Relaxed surfaces of BaMg2Sb2 (P-3m1)

Miller indices refer to the conventional cell with roughly a = 4.8 Å, c = 8.2 Å. A slab's termination, or an adsorbate's site, needn't be the most stable one. Unless it was free, the lattice is the bulk crystal's, which may come from another functional.

A (01-11) slab (4 Ba, 8 Mg and 8 Sb atoms), relaxed in r2SCAN:
20
Lattice="4.793 0 0 -2.3965 9.1792 0 0 0 29.0536" pbc="T T F"
Mg 2.396 5.182 8.391
Sb 0 6.584 8.7
Ba 2.396 9.173 8.967
Sb 2.396 2.543 9.192
Mg 0 3.907 10.116
Mg 0 7.027 11.585
Sb 2.396 8.448 12.405
Ba 2.396 1.88 12.669
Sb 0 4.475 12.951
Mg 2.396 5.88 13.769
Mg 2.396 8.93 15.285
Sb 2.396 1.156 16.102
Ba 0 3.751 16.385
Sb 2.396 6.362 16.649
Mg 0 7.784 17.469
Mg 2.396 1.724 18.938
Sb 0 3.088 19.861
Ba 2.396 5.637 20.087
Sb 0 8.226 20.354
Mg 0 0.449 20.663

A (01-12) slab (10 Ba, 20 Mg and 20 Sb atoms), relaxed in r2SCAN:
50
Lattice="9.586 0 0 0 11.6596 0 0 0 30.3731" pbc="T T F"
Ba -0.001 11.264 8.056
Sb 2.368 9.057 8.47
Sb 7.217 9.055 8.467
Mg 0 7.571 8.642
Mg 4.792 7.76 8.644
Sb 9.584 5.336 10.248
Sb 4.794 5.455 10.208
Mg 7.209 6.996 10.647
Mg 2.376 6.996 10.651
Ba 2.455 2.956 10.889
Ba 7.132 2.958 10.919
Mg 2.458 10.446 11.013
Mg 7.128 10.445 11.01
Sb 9.585 0.43 11.326
Sb 4.794 0.419 11.381
Sb 7.193 8.467 13.145
Sb 2.393 8.469 13.151
Mg 9.584 10.042 13.445
Mg 4.794 10.076 13.467
Ba 0 5.922 13.738
Ba 4.792 5.941 13.727
Mg 4.787 1.742 13.965
Mg 0.005 1.788 13.962
Sb 2.401 3.375 14.309
Sb 7.185 3.36 14.359
Sb 0.005 11.417 16.014
Sb 4.788 11.402 16.064
Mg 7.184 1.33 16.411
Mg 2.402 1.375 16.409
Ba 2.397 8.836 16.646
Ba 7.189 8.856 16.635
Mg 2.395 4.701 16.906
Mg 7.191 4.735 16.928
Sb 4.797 6.308 17.223
Sb 9.583 6.31 17.228
Sb 2.395 2.698 18.992
Sb 7.191 2.688 19.047
Mg 0.061 4.332 19.363
Mg 4.732 4.331 19.36
Ba 0.058 0.16 19.454
Ba 4.734 0.162 19.484
Mg 4.813 7.782 19.722
Mg 9.566 7.781 19.726
Sb 7.191 9.441 20.125
Sb 2.396 9.322 20.165
Mg 2.398 7.017 21.729
Mg 7.189 7.206 21.731
Sb 4.821 5.721 21.903
Sb 9.558 5.723 21.906
Ba 7.19 3.513 22.317
